Relaxed structures: TiAg2

In TiAg2, one Ag atom in 18 was replaced by Cd or In. All runs used one cell of 27 atoms, in which the atoms and the lattice relaxed.

TiAg2 (P6/mmm), relaxed in PBEsol:
{"group": "P6/mmm", "cell": {"a": 4.61, "c": 2.684}, "sites": [["Ag", "2d", "1/3", "2/3", 0.5], ["Ti", "1a", 0, 0, 0]]}

TiAg2 (P6/mmm), relaxed in HSE06:
{"group": "P6/mmm", "cell": {"a": 4.69, "c": 2.694}, "sites": [["Ag", "2d", "1/3", "2/3", 0.5], ["Ti", "1a", 0, 0, 0]]}

Cd substituting for Ag in TiAg2 (P6/mmm), 1 in 18, relaxed in r2SCAN:
{"group": "P-62m", "cell": {"a": 8.092, "c": 8.113}, "sites": [["Ag", "2d", "1/3", "2/3", 0.5], ["Ag", "2e", 0, 0, 0.1658], ["Ag", "3g", 0, 0.6669, 0.5], ["Ag", "4h", "1/3", "2/3", 0.1663], ["Ag", "6i", 0, 0.6675, 0.1665], ["Cd", "1b", 0, 0, 0.5], ["Ti", "3f", 0, 0.3348, 0], ["Ti", "6i", 0, 0.3386, 0.3288]]}

Cd substituting for Ag in TiAg2 (P6/mmm), 1 in 18, relaxed in PBEsol:
{"group": "P-62m", "cell": {"a": 8.003, "c": 8.062}, "sites": [["Ag", "2d", "1/3", "2/3", 0.5], ["Ag", "2e", 0, 0, 0.1659], ["Ag", "3g", 0, 0.6669, 0.5], ["Ag", "4h", "1/3", "2/3", 0.1663], ["Ag", "6i", 0, 0.6674, 0.1665], ["Cd", "1b", 0, 0, 0.5], ["Ti", "3f", 0, 0.3346, 0], ["Ti", "6i", 0, 0.3386, 0.3296]]}

Cd substituting for Ag in TiAg2 (P6/mmm), 1 in 18, relaxed in HSE06 (doubtful: the cells may differ in a second way, such as a distortion that only some of them made, so their differences needn't come from the stated change):
{"group": "P-62m", "cell": {"a": 8.146, "c": 8.104}, "sites": [["Ag", "2d", "1/3", "2/3", 0.5], ["Ag", "2e", 0, 0, 0.1656], ["Ag", "3g", 0, 0.6665, 0.5], ["Ag", "4h", "1/3", "2/3", 0.166], ["Ag", "6i", 0, 0.6675, 0.1662], ["Cd", "1b", 0, 0, 0.5], ["Ti", "3f", 0, 0.3346, 0], ["Ti", "6i", 0, 0.3381, 0.3141]]}

In substituting for Ag in TiAg2 (P6/mmm), 1 in 18, relaxed in r2SCAN:
{"group": "P-62m", "cell": {"a": 8.094, "c": 8.128}, "sites": [["Ag", "2c", "1/3", "2/3", 0], ["Ag", "2e", 0, 0, 0.335], ["Ag", "3f", 0, 0.3343, 0], ["Ag", "4h", "1/3", "2/3", 0.3337], ["Ag", "6i", 0, 0.3327, 0.3338], ["In", "1a", 0, 0, 0], ["Ti", "3g", 0, 0.6647, 0.5], ["Ti", "6i", 0, 0.6605, 0.1733]]}

In substituting for Ag in TiAg2 (P6/mmm), 1 in 18, relaxed in PBEsol:
{"group": "P-62m", "cell": {"a": 8.008, "c": 8.073}, "sites": [["Ag", "2d", "1/3", "2/3", 0.5], ["Ag", "2e", 0, 0, 0.1651], ["Ag", "3g", 0, 0.6661, 0.5], ["Ag", "4h", "1/3", "2/3", 0.1662], ["Ag", "6i", 0, 0.6673, 0.1662], ["In", "1b", 0, 0, 0.5], ["Ti", "3f", 0, 0.3351, 0], ["Ti", "6i", 0, 0.34, 0.3275]]}

In substituting for Ag in TiAg2 (P6/mmm), 1 in 18, relaxed in HSE06 (doubtful: the cells may differ in a second way, such as a distortion that only some of them made, so their differences needn't come from the stated change):
{"group": "P-62m", "cell": {"a": 8.152, "c": 8.098}, "sites": [["Ag", "2d", "1/3", "2/3", 0.5], ["Ag", "2e", 0, 0, 0.1652], ["Ag", "3g", 0, 0.6662, 0.5], ["Ag", "4h", "1/3", "2/3", 0.1661], ["Ag", "6i", 0, 0.6675, 0.166], ["In", "1b", 0, 0, 0.5], ["Ti", "3f", 0, 0.3354, 0], ["Ti", "6i", 0, 0.3393, 0.3158]]}
